Relaxed crystal structures

V7Si (I4/mmm), relaxed in r2SCAN:
{"group": "I4/mmm", "cell": {"a": 4.213, "c": 11.82}, "sites": [["V", "2a", 0, 0, 0], ["V", "4e", 0, 0, 0.2515], ["V", "8g", 0, 0.5, 0.128], ["Si", "2b", 0, 0, 0.5]]}

V7Sn (I4/mmm), relaxed in r2SCAN:
{"group": "I4/mmm", "cell": {"a": 4.309, "c": 12.468}, "sites": [["V", "2a", 0, 0, 0], ["V", "4e", 0, 0, 0.248], ["V", "8g", 0, 0.5, 0.1378], ["Sn", "2b", 0, 0, 0.5]]}

Nb7Re (I4/mmm), relaxed in r2SCAN:
{"group": "I4/mmm", "cell": {"a": 4.616, "c": 13.115}, "sites": [["Nb", "2a", 0, 0, 0], ["Nb", "4e", 0, 0, 0.2495], ["Nb", "8g", 0, 0.5, 0.1215], ["Re", "2b", 0, 0, 0.5]]}

V7Os (I4/mmm), relaxed in r2SCAN:
{"group": "I4/mmm", "cell": {"a": 4.219, "c": 11.898}, "sites": [["V", "2a", 0, 0, 0], ["V", "4e", 0, 0, 0.2462], ["V", "8g", 0, 0.5, 0.1251], ["Os", "2b", 0, 0, 0.5]]}

V7Ga (I4/mmm), relaxed in r2SCAN:
{"group": "I4/mmm", "cell": {"a": 4.246, "c": 12.129}, "sites": [["V", "2a", 0, 0, 0], ["V", "4e", 0, 0, 0.2471], ["V", "8g", 0, 0.5, 0.1309], ["Ga", "2b", 0, 0, 0.5]]}

V7Ga (I4/mmm), no spin, relaxed in r2SCAN:
{"group": "I4/mmm", "cell": {"a": 4.23, "c": 12.004}, "sites": [["V", "2a", 0, 0, 0], ["V", "4e", 0, 0, 0.2467], ["V", "8g", 0, 0.5, 0.1309], ["Ga", "2b", 0, 0, 0.5]]}

V7Ga (I4/mmm), relaxed in PBEsol:
{"group": "I4/mmm", "cell": {"a": 4.194, "c": 11.943}, "sites": [["V", "2a", 0, 0, 0], ["V", "4e", 0, 0, 0.247], ["V", "8g", 0, 0.5, 0.1309], ["Ga", "2b", 0, 0, 0.5]]}

V7Sn (I4/mmm), relaxed in PBEsol:
{"group": "I4/mmm", "cell": {"a": 4.258, "c": 12.259}, "sites": [["V", "2a", 0, 0, 0], ["V", "4e", 0, 0, 0.2476], ["V", "8g", 0, 0.5, 0.1379], ["Sn", "2b", 0, 0, 0.5]]}

V7In (I4/mmm), relaxed in r2SCAN:
{"group": "I4/mmm", "cell": {"a": 4.336, "c": 12.664}, "sites": [["V", "2a", 0, 0, 0], ["V", "4e", 0, 0, 0.2468], ["V", "8g", 0, 0.5, 0.1397], ["In", "2b", 0, 0, 0.5]]}

V7In (I4/mmm), relaxed in PBEsol:
{"group": "I4/mmm", "cell": {"a": 4.239, "c": 12.366}, "sites": [["V", "2a", 0, 0, 0], ["V", "4e", 0, 0, 0.2459], ["V", "8g", 0, 0.5, 0.1386], ["In", "2b", 0, 0, 0.5]]}
